Relaxed structures from a DFT study of Se on Re's site at the I2 stacking fault on (0001) in Re (P63/mmc)

They can include metastable forms and reference structures, such as a clean host or a free molecule. Learned potentials proposed many of the starting structures, and made any amorphous part.

A guest at one site (Re143Se), relaxed in r2SCAN:
144
Lattice="8.2762 -4.7783 0 0 9.5565 0 -1.3794 -0.7964 26.7764" pbc="T T T"
Re 6.898 -3.981 2.217
Re 2.758 -1.593 2.221
Re 5.516 -1.594 2.242
Re 4.136 0.796 2.217
Re 6.896 0.796 2.215
Re 0 3.185 2.221
Re 2.758 3.184 2.217
Re 5.519 3.186 2.246
Re 1.378 5.574 2.242
Re 4.137 5.574 2.215
Re 0.001 7.964 2.217
Re 1.378 0.796 2.259
Re 4.137 -2.388 4.448
Re 6.902 -2.39 4.441
Re 5.52 0.005 4.443
Re 4.138 2.389 4.441
Re 6.904 2.389 4.445
Re 0 4.777 4.448
Re 2.765 4.778 4.443
Re 5.521 4.785 4.445
Re 1.381 7.173 4.441
Re -0.003 -0.001 4.45
Re 2.767 0 4.45
Re 1.383 2.396 4.45
Re 6.891 -3.986 6.717
Re 2.765 -1.597 6.713
Re 5.526 -1.599 6.664
Re 1.377 0.795 6.665
Re 4.143 0.791 6.713
Re 6.895 0.797 6.676
Re -0.001 3.193 6.713
Re 2.756 3.192 6.713
Re 5.508 3.18 6.662
Re 1.379 5.585 6.664
Re 4.138 5.573 6.676
Re -0.006 7.961 6.717
Re -0.015 -0.009 8.844
Re 2.78 -0.011 8.835
Re 1.381 2.413 8.835
Re 4.165 -2.394 8.9
Re 6.917 -2.4 8.925
Re 5.538 -0.018 8.899
Re 4.122 2.38 8.919
Re 6.872 2.385 8.9
Re 0.009 4.804 8.9
Re 2.753 4.805 8.899
Re 5.502 4.759 8.9
Re 1.38 7.19 8.925
Re 6.803 -3.977 11.144
Re 2.791 -1.671 11.145
Se 1.383 0.799 11.068
Re 4.22 0.802 11.141
Re -0.051 3.253 11.145
Re 2.805 3.254 11.141
Re -0.043 7.88 11.144
Re 5.515 -1.594 11.176
Re 6.896 0.792 11.153
Re 5.511 3.182 11.179
Re 1.377 5.573 11.176
Re 4.134 5.576 11.153
Re 5.485 -3.172 13.389
Re 4.096 -0.772 13.354
Re 6.869 -0.78 13.39
Re 5.549 1.605 13.389
Re 1.38 3.933 13.354
Re 4.164 4.003 13.389
Re 6.937 4.005 13.356
Re -0.005 6.336 13.389
Re 2.759 6.339 13.39
Re 1.377 -0.853 13.474
Re -0.05 1.619 13.474
Re 2.812 1.623 13.487
Re 4.133 -2.387 15.619
Re 6.897 -2.396 15.606
Re -0.003 -0.002 15.636
Re 2.752 -0.002 15.642
Re 5.507 -0.005 15.624
Re 1.374 2.384 15.642
Re 4.13 2.385 15.605
Re 6.893 2.392 15.626
Re -0.001 4.772 15.619
Re 2.749 4.772 15.624
Re 5.518 4.774 15.626
Re 1.374 7.171 15.606
Re 5.516 -3.186 17.856
Re 1.379 -0.801 17.857
Re 4.145 -0.8 17.869
Re 6.899 -0.794 17.854
Re -0.004 1.594 17.857
Re 2.762 1.594 17.856
Re 5.517 1.593 17.857
Re 1.38 3.99 17.869
Re 4.138 3.982 17.857
Re 6.892 3.979 17.866
Re -0.001 6.37 17.856
Re 2.762 6.372 17.854
Re 4.134 -2.39 20.084
Re 6.893 -2.388 20.081
Re -0.001 -0.001 20.087
Re 2.756 0 20.07
Re 5.515 0 20.074
Re 1.378 2.387 20.07
Re 4.141 2.391 20.094
Re 6.897 2.388 20.073
Re -0.003 4.775 20.084
Re 2.758 4.777 20.074
Re 5.517 4.779 20.073
Re 1.378 7.163 20.081
Re 5.521 -3.184 22.312
Re 1.385 -0.795 22.316
Re 4.142 -0.793 22.31
Re 6.898 -0.796 22.315
Re 0.004 1.597 22.316
Re 2.761 1.594 22.316
Re 5.523 1.595 22.314
Re 1.385 3.983 22.31
Re 4.143 3.986 22.314
Re 6.899 3.983 22.312
Re 0.003 6.373 22.312
Re 2.76 6.372 22.315
Re 4.137 -2.39 24.529
Re 6.896 -2.39 24.545
Re 0 0 24.528
Re 5.515 -0.001 24.546
Re 4.139 2.389 24.526
Re -0.001 4.778 24.529
Re 2.757 4.777 24.546
Re 1.378 7.168 24.545
Re 2.757 0 24.552
Re 1.379 2.388 24.552
Re 6.897 2.389 24.551
Re 5.517 4.779 24.551
Re 2.765 -3.18 26.767
Re 5.518 -3.181 26.772
Re -1.372 -0.792 26.763
Re 1.38 -0.792 26.764
Re 4.143 -0.796 26.77
Re 0.004 1.591 26.764
Re 2.766 1.597 26.77
Re 5.519 1.597 26.769
Re -1.372 3.984 26.767
Re 1.382 3.986 26.77
Re 4.142 3.982 26.769
Re 0.004 6.37 26.772

A guest at one site (Re143Se), relaxed in r2SCAN:
144
Lattice="8.2762 -4.7783 0 0 9.5565 0 -1.3794 -0.7964 26.7764" pbc="T T T"
Re 4.141 -2.389 0.017
Re 0.002 0.001 0.034
Re 4.137 2.389 0.018
Re 0.002 4.781 0.017
Re 6.888 -3.979 2.225
Re 2.754 -1.592 2.212
Re 5.519 -1.592 2.223
Re 1.386 0.8 2.222
Re 4.136 0.791 2.224
Re 6.891 0.797 2.224
Re -0.002 3.181 2.212
Re 2.753 3.187 2.224
Re 5.519 3.186 2.21
Re 1.381 5.576 2.223
Re 4.136 5.569 2.224
Re -0.002 7.954 2.225
Re 4.126 -2.38 4.435
Re 0.001 0.001 4.382
Re 4.153 2.398 4.436
Re 0.003 4.763 4.435
Re 6.893 -2.386 4.48
Re 2.764 0.005 4.481
Re 5.519 0.002 4.455
Re 1.386 2.391 4.481
Re 6.901 2.385 4.48
Re 2.761 4.779 4.455
Re 5.516 4.783 4.48
Re 1.38 7.162 4.48
Re 6.877 -3.969 6.606
Re 1.401 0.809 6.608
Re 0.002 7.94 6.606
Re 2.754 -1.588 6.717
Re 5.504 -1.589 6.686
Re 4.149 0.806 6.684
Re 6.901 0.783 6.683
Re 0.002 3.179 6.717
Re 2.773 3.19 6.684
Re 5.524 3.189 6.718
Re 1.376 5.561 6.686
Re 4.129 5.585 6.683
Se 0.001 0.001 8.818
Re 4.13 -2.38 8.918
Re 6.86 -2.365 8.902
Re 2.802 0.025 8.902
Re 5.523 0.002 8.909
Re 6.901 2.345 8.901
Re 1.423 2.414 8.902
Re 4.153 2.398 8.918
Re 0.004 4.767 8.918
Re 2.763 4.782 8.909
Re 5.481 4.804 8.901
Re 1.382 7.123 8.902
Re 2.721 -1.57 11.134
Re 0.001 3.142 11.134
Re 5.555 3.207 11.133
Re 6.849 -3.953 11.244
Re 5.498 -1.579 11.157
Re 1.429 0.825 11.242
Re 4.163 0.806 11.158
Re 6.894 0.771 11.158
Re 2.779 3.202 11.158
Re 1.381 5.551 11.157
Re 4.114 5.585 11.158
Re 0.001 7.908 11.244
Re 5.517 -3.187 13.366
Re 1.392 -0.802 13.415
Re 4.135 -0.802 13.369
Re 6.905 -0.798 13.362
Re 0.001 1.606 13.415
Re 2.76 1.594 13.358
Re 5.515 1.6 13.371
Re 1.373 3.982 13.369
Re 4.143 3.977 13.371
Re 6.888 3.977 13.402
Re -0.001 6.371 13.366
Re 2.761 6.379 13.362
Re 4.135 -2.391 15.645
Re 6.893 -2.388 15.633
Re -0.003 -0.001 15.645
Re 2.759 0.003 15.631
Re 5.517 -0.001 15.633
Re 1.382 2.388 15.631
Re 4.135 2.387 15.645
Re 6.897 2.388 15.631
Re -0.003 4.777 15.645
Re 2.757 4.778 15.633
Re 5.517 4.779 15.631
Re 1.379 7.163 15.633
Re 5.519 -3.187 17.84
Re 1.381 -0.797 17.839
Re 4.141 -0.797 17.838
Re 0 1.595 17.839
Re 5.515 1.592 17.836
Re 1.38 3.985 17.838
Re 4.136 3.98 17.836
Re -0.001 6.374 17.84
Re 6.897 -0.795 17.855
Re 2.756 1.591 17.861
Re 6.896 3.981 17.861
Re 2.76 6.371 17.855
Re 4.137 -2.39 20.083
Re 6.894 -2.394 20.085
Re 0 0 20.079
Re 2.755 -0.005 20.087
Re 5.512 0 20.088
Re 1.373 2.388 20.087
Re 4.139 2.39 20.081
Re 6.894 2.385 20.087
Re -0.001 4.778 20.083
Re 2.756 4.774 20.088
Re 5.512 4.778 20.087
Re 1.374 7.168 20.085
Re 5.518 -3.186 22.318
Re 1.379 -0.795 22.322
Re 4.139 -0.797 22.315
Re 6.898 -0.797 22.29
Re 0.001 1.592 22.322
Re 2.758 1.593 22.289
Re 5.517 1.594 22.32
Re 1.38 3.983 22.315
Re 4.139 3.981 22.32
Re 6.897 3.982 22.286
Re 0 6.372 22.318
Re 2.759 6.372 22.29
Re 4.131 -2.394 24.544
Re 6.894 -2.386 24.545
Re -0.007 -0.004 24.541
Re 2.756 0.002 24.539
Re 5.517 -0.005 24.54
Re 1.379 2.386 24.539
Re 4.13 2.384 24.55
Re 6.893 2.392 24.536
Re -0.008 4.775 24.544
Re 2.754 4.78 24.54
Re 5.518 4.774 24.536
Re 1.381 7.163 24.545
Re 5.519 -3.184 26.756
Re 1.382 -0.797 26.756
Re 4.141 -0.795 26.762
Re 0.001 1.595 26.756
Re 5.519 1.594 26.755
Re 1.382 3.983 26.762
Re 4.14 3.982 26.755
Re 0.002 6.372 26.756

A guest at one site (Re143Se), relaxed in r2SCAN:
144
Lattice="8.2762 -4.7783 0 0 9.5565 0 -1.3794 -0.7964 26.7764" pbc="T T T"
Re 5.527 -1.601 2.219
Re 1.376 0.795 2.161
Re 6.894 0.795 2.233
Re 5.502 3.177 2.219
Re 1.376 5.587 2.219
Re 4.135 5.573 2.233
Re 6.891 -3.99 2.257
Re 2.762 -1.593 2.257
Re 4.137 0.789 2.257
Re 0.001 3.189 2.257
Re 2.752 3.189 2.257
Re -0.01 7.963 2.257
Re 4.153 -2.397 4.448
Re -0.017 -0.01 4.382
Re 2.773 -0.008 4.383
Re 5.533 -0.01 4.449
Re 1.38 2.406 4.383
Re 6.881 2.381 4.448
Re 0.001 4.795 4.448
Re 2.758 4.796 4.449
Re 5.502 4.769 4.448
Re 6.904 -2.394 4.481
Re 4.131 2.385 4.481
Re 1.379 7.176 4.481
Se 1.379 0.796 6.643
Re 6.849 -4.009 6.69
Re 2.803 -1.62 6.69
Re 5.536 -1.607 6.7
Re 4.183 0.769 6.69
Re 6.895 0.795 6.693
Re -0.002 3.238 6.69
Re 2.757 3.238 6.69
Re 5.495 3.173 6.7
Re 1.377 5.598 6.7
Re 4.135 5.574 6.693
Re -0.047 7.935 6.69
Re 4.148 -2.392 8.91
Re 6.908 -2.394 8.891
Re 5.528 -0.004 8.911
Re 4.132 2.386 8.892
Re 6.89 2.386 8.911
Re 0.003 4.788 8.91
Re 2.761 4.789 8.911
Re 5.511 4.774 8.911
Re 1.381 7.18 8.891
Re -0.005 -0.003 8.962
Re 2.768 -0.002 8.966
Re 1.382 2.399 8.966
Re 6.902 -3.994 11.132
Re 2.765 -1.583 11.134
Re 4.132 0.785 11.134
Re 0.012 3.186 11.134
Re 2.746 3.186 11.134
Re -0.008 7.974 11.132
Re 5.538 -1.605 11.161
Re 1.38 0.796 11.226
Re 6.897 0.797 11.159
Re 5.497 3.174 11.16
Re 1.379 5.599 11.161
Re 4.138 5.575 11.159
Re 5.516 -3.187 13.387
Re 1.378 -0.805 13.384
Re 4.14 -0.797 13.375
Re 6.897 -0.793 13.385
Re -0.008 1.596 13.384
Re 2.768 1.598 13.387
Re 5.52 1.592 13.385
Re 1.379 3.984 13.375
Re 4.138 3.984 13.385
Re 6.895 3.981 13.374
Re -0.002 6.37 13.387
Re 2.762 6.37 13.385
Re 4.136 -2.389 15.63
Re 6.891 -2.387 15.629
Re 0 0 15.628
Re 2.756 0 15.619
Re 5.514 -0.002 15.623
Re 1.379 2.387 15.619
Re 4.142 2.391 15.638
Re 6.896 2.389 15.622
Re -0.001 4.777 15.63
Re 2.755 4.776 15.623
Re 5.517 4.777 15.622
Re 1.379 7.162 15.629
Re 5.52 -3.185 17.843
Re 1.382 -0.796 17.846
Re 4.14 -0.793 17.848
Re 6.899 -0.796 17.846
Re 0.002 1.595 17.846
Re 2.76 1.594 17.846
Re 5.522 1.593 17.845
Re 1.383 3.982 17.848
Re 4.14 3.985 17.845
Re 0.002 6.373 17.843
Re 2.761 6.373 17.846
Re 6.898 3.983 17.85
Re 4.14 -2.39 20.071
Re 6.898 -2.39 20.088
Re 0.001 0 20.066
Re 2.758 -0.001 20.089
Re 5.517 -0.002 20.084
Re 1.378 2.389 20.089
Re 4.138 2.389 20.07
Re 6.896 2.389 20.089
Re 0 4.78 20.071
Re 2.757 4.779 20.084
Re 5.516 4.777 20.089
Re 1.379 7.169 20.088
Re 5.517 -3.182 22.312
Re 1.38 -0.793 22.302
Re 4.142 -0.797 22.306
Re 6.903 -0.794 22.305
Re 0.003 1.591 22.302
Re 2.765 1.596 22.308
Re 5.517 1.595 22.306
Re 1.381 3.986 22.306
Re 4.14 3.981 22.306
Re 6.902 3.985 22.299
Re 0.003 6.369 22.312
Re 2.764 6.375 22.305
Re 6.894 -2.39 24.535
Re 2.757 0 24.534
Re 5.515 -0.003 24.539
Re 1.378 2.387 24.534
Re 6.895 2.388 24.534
Re 2.755 4.777 24.539
Re 5.515 4.777 24.534
Re 1.377 7.165 24.535
Re 4.134 -2.39 24.564
Re -0.003 -0.002 24.577
Re 4.137 2.389 24.564
Re -0.003 4.775 24.564
Re 5.521 -3.186 26.755
Re 1.387 -0.799 26.768
Re 4.14 -0.791 26.763
Re 6.895 -0.798 26.766
Re 0.002 1.601 26.768
Re 2.758 1.592 26.758
Re 5.523 1.592 26.763
Re 1.385 3.981 26.763
Re 4.14 3.987 26.763
Re 6.893 3.98 26.77
Re 0.001 6.374 26.755
Re 2.756 6.37 26.766

A guest at one site (Re143Se), relaxed in r2SCAN:
144
Lattice="8.2762 -4.7783 0 0 9.5565 0 -1.3794 -0.7964 26.7764" pbc="T T T"
Re 6.907 -2.393 0.021
Re 4.132 2.386 0.019
Re 1.381 7.179 0.021
Re 6.849 -4.014 2.231
Re 2.803 -1.617 2.231
Re 5.536 -1.605 2.226
Se 1.387 0.801 2.201
Re 4.178 0.765 2.232
Re 6.896 0.794 2.229
Re 0.001 3.236 2.231
Re 2.751 3.236 2.232
Re 5.492 3.171 2.226
Re 1.378 5.597 2.226
Re 4.135 5.575 2.229
Re -0.052 7.938 2.231
Re 6.906 -2.393 4.431
Re 4.135 2.387 4.432
Re 1.381 7.177 4.431
Re 4.152 -2.394 4.458
Re -0.006 -0.004 4.513
Re 2.767 -0.002 4.519
Re 5.53 -0.007 4.457
Re 1.382 2.397 4.519
Re 6.885 2.384 4.459
Re 0.003 4.793 4.458
Re 2.759 4.793 4.457
Re 5.507 4.771 4.459
Re 6.894 -3.992 6.658
Re 2.766 -1.591 6.659
Re 5.532 -1.601 6.7
Re 4.139 0.787 6.661
Re 6.897 0.796 6.686
Re 0.005 3.191 6.659
Re 2.751 3.191 6.661
Re 5.501 3.176 6.7
Re 1.379 5.591 6.7
Re 4.138 5.575 6.686
Re -0.01 7.967 6.658
Re 1.378 0.795 6.771
Re 4.137 -2.389 8.912
Re 6.902 -2.389 8.915
Re -0.005 -0.003 8.912
Re 2.768 -0.003 8.912
Re 5.518 0.004 8.911
Re 1.382 2.398 8.912
Re 4.139 2.389 8.917
Re 6.903 2.389 8.912
Re -0.001 4.777 8.912
Re 2.763 4.777 8.911
Re 5.52 4.784 8.912
Re 1.382 7.172 8.915
Re 5.517 -1.592 11.138
Re 1.379 0.796 11.128
Re 5.518 3.186 11.139
Re 1.38 5.574 11.138
Re 6.895 -3.983 11.166
Re 2.76 -1.594 11.168
Re 4.14 0.797 11.166
Re 6.897 0.795 11.159
Re 0 3.187 11.168
Re 2.76 3.187 11.166
Re 4.137 5.575 11.159
Re -0.002 7.963 11.166
Re 5.517 -3.184 13.372
Re 1.379 -0.794 13.378
Re 4.14 -0.796 13.379
Re 6.896 -0.799 13.378
Re 0.002 1.591 13.378
Re 2.759 1.593 13.378
Re 5.519 1.595 13.376
Re 1.381 3.984 13.379
Re 4.14 3.982 13.376
Re 6.893 3.98 13.382
Re 0.001 6.369 13.372
Re 2.756 6.371 13.378
Re 4.138 -2.391 15.625
Re 6.897 -2.391 15.631
Re -0.001 -0.001 15.621
Re 2.758 -0.002 15.634
Re 5.516 0.001 15.63
Re 1.377 2.389 15.634
Re 4.135 2.387 15.624
Re 6.896 2.388 15.634
Re -0.002 4.779 15.625
Re 2.759 4.777 15.63
Re 5.516 4.778 15.634
Re 1.378 7.169 15.631
Re 5.518 -3.183 17.849
Re 1.379 -0.793 17.839
Re 4.141 -0.797 17.842
Re 6.9 -0.795 17.84
Re 0.003 1.591 17.839
Re 2.762 1.595 17.846
Re 5.517 1.593 17.842
Re 1.38 3.985 17.842
Re 4.139 3.982 17.842
Re 6.898 3.983 17.835
Re 0.002 6.37 17.849
Re 2.761 6.373 17.84
Re 4.135 -2.39 20.097
Re 6.895 -2.39 20.077
Re -0.001 -0.001 20.112
Re 2.758 0 20.076
Re 5.517 -0.001 20.081
Re 1.379 2.388 20.076
Re 4.138 2.389 20.097
Re 6.896 2.389 20.077
Re -0.002 4.776 20.097
Re 2.757 4.778 20.081
Re 5.517 4.778 20.077
Re 1.377 7.166 20.077
Re 5.52 -3.185 22.293
Re 1.386 -0.797 22.307
Re 4.14 -0.793 22.303
Re 6.896 -0.798 22.306
Re 0.003 1.599 22.307
Re 2.76 1.593 22.296
Re 5.523 1.592 22.303
Re 1.383 3.981 22.303
Re 4.14 3.987 22.303
Re 6.893 3.98 22.309
Re 0.002 6.373 22.293
Re 2.757 6.371 22.306
Re 4.149 -2.398 24.539
Re -0.002 -0.001 24.482
Re 5.515 -0.002 24.546
Re 4.121 2.379 24.54
Re -0.002 4.792 24.539
Re 2.756 4.777 24.546
Re 6.898 -2.387 24.57
Re 2.758 -0.008 24.569
Re 1.372 2.392 24.569
Re 6.887 2.39 24.571
Re 5.514 4.769 24.571
Re 1.382 7.168 24.57
Re 1.395 -0.803 26.7
Re 0.002 1.61 26.7
Re 6.882 3.973 26.703
Re 2.772 -3.192 26.764
Re 4.153 -0.804 26.765
Re 5.505 1.585 26.764
Re -1.378 3.997 26.764
Re 1.38 3.999 26.765
Re 4.125 3.975 26.764

A guest at one site (Re143Se), relaxed in r2SCAN:
144
Lattice="8.2762 -4.7783 0 0 9.5565 0 -1.3794 -0.7964 26.7764" pbc="T T T"
Re 4.122 -2.377 -0.003
Re 0.003 4.758 -0.003
Se 8.262 4.77 0.024
Re 2.747 -1.588 2.197
Re 5.504 -1.585 2.232
Re 4.152 0.803 2.232
Re 6.897 0.781 2.231
Re -0.002 3.173 2.197
Re 2.771 3.194 2.232
Re 5.524 3.189 2.201
Re 1.379 5.559 2.232
Re 4.124 5.583 2.231
Re 6.881 -3.975 2.3
Re 1.396 0.806 2.295
Re -0.002 7.946 2.3
Re 6.893 -2.389 4.43
Re 2.762 0.009 4.428
Re 1.389 2.387 4.428
Re 6.903 2.385 4.43
Re 5.517 4.786 4.43
Re 1.377 7.164 4.43
Re 4.126 -2.381 4.455
Re 0 0 4.509
Re 5.519 0 4.453
Re 4.154 2.398 4.454
Re 0.001 4.764 4.455
Re 2.76 4.779 4.453
Re 6.893 -3.98 6.691
Re 2.759 -1.593 6.706
Re 5.52 -1.592 6.693
Re 1.383 0.798 6.689
Re 4.137 0.793 6.695
Re 6.895 0.798 6.694
Re 0 3.186 6.706
Re 2.755 3.186 6.695
Re 5.516 3.185 6.704
Re 1.381 5.576 6.693
Re 4.139 5.572 6.694
Re 0 7.959 6.691
Re 4.14 -2.388 8.897
Re 6.899 -2.387 8.909
Re 0.001 0.001 8.885
Re 2.76 0.001 8.909
Re 5.519 0.001 8.906
Re 1.381 2.39 8.909
Re 4.138 2.389 8.897
Re 6.897 2.391 8.909
Re 0.002 4.78 8.897
Re 2.76 4.779 8.906
Re 5.519 4.778 8.909
Re 1.383 7.168 8.909
Re 6.898 -3.981 11.163
Re 2.76 -1.591 11.155
Re 5.517 -1.595 11.161
Re 1.379 0.796 11.165
Re 4.139 0.795 11.16
Re 6.897 0.798 11.162
Re 0.002 3.186 11.155
Re 2.758 3.187 11.16
Re 5.514 3.184 11.154
Re 1.377 5.575 11.161
Re 4.139 5.574 11.162
Re 0.001 7.964 11.163
Re 5.519 -3.189 13.385
Re 1.38 -0.796 13.385
Re 4.138 -0.797 13.381
Re 6.896 -0.798 13.367
Re 0.001 1.593 13.385
Re 2.759 1.593 13.369
Re 5.518 1.593 13.384
Re 1.378 3.982 13.381
Re 4.138 3.982 13.384
Re 6.893 3.98 13.36
Re -0.002 6.374 13.385
Re 2.757 6.371 13.367
Re 4.134 -2.392 15.626
Re 6.894 -2.387 15.628
Re -0.005 -0.003 15.622
Re 2.756 0.001 15.625
Re 5.517 -0.003 15.625
Re 1.379 2.387 15.625
Re 4.131 2.385 15.629
Re 6.894 2.392 15.621
Re -0.005 4.776 15.626
Re 2.756 4.779 15.625
Re 5.519 4.775 15.621
Re 1.38 7.164 15.628
Re 5.52 -3.184 17.834
Re 1.381 -0.796 17.834
Re 4.139 -0.796 17.842
Re 0.001 1.594 17.834
Re 5.517 1.593 17.834
Re 1.38 3.983 17.842
Re 4.138 3.981 17.834
Re 0.002 6.372 17.834
Re 6.897 -0.795 17.867
Re 2.758 1.592 17.866
Re 6.897 3.982 17.886
Re 2.76 6.371 17.867
Re 4.141 -2.388 20.077
Re 6.895 -2.394 20.071
Re 0.008 0.004 20.079
Re 2.756 -0.006 20.077
Re 5.512 0.002 20.076
Re 1.373 2.39 20.077
Re 4.139 2.39 20.072
Re 6.895 2.381 20.079
Re 0.002 4.781 20.077
Re 2.758 4.773 20.076
Re 5.509 4.781 20.079
Re 1.374 7.168 20.071
Re 6.897 3.982 22.226
Re 5.513 -3.186 22.34
Re 1.381 -0.787 22.341
Re 4.139 -0.796 22.314
Re 6.897 -0.811 22.293
Re 0.009 1.59 22.341
Re 2.774 1.602 22.294
Re 5.525 1.589 22.339
Re 1.38 3.982 22.314
Re 4.138 3.99 22.339
Re -0.003 6.368 22.34
Re 2.746 6.379 22.293
Re 4.123 -2.384 24.537
Re 0.007 0.004 24.484
Re 2.769 0.007 24.538
Re 5.518 -0.015 24.539
Re 1.39 2.394 24.538
Re 6.894 2.38 24.478
Re -0.003 4.763 24.537
Re 2.746 4.786 24.539
Re 5.509 4.78 24.478
Re 6.895 -2.399 24.568
Re 4.141 2.391 24.564
Re 1.37 7.17 24.568
Re 5.474 -3.16 26.764
Re 1.427 -0.764 26.765
Re 4.141 -0.797 26.767
Re 5.526 1.543 26.764
Re 0.052 1.618 26.765
Re 2.784 1.607 26.773
Re 1.381 3.985 26.767
Re 4.099 4.014 26.764
Re 0.001 6.321 26.764
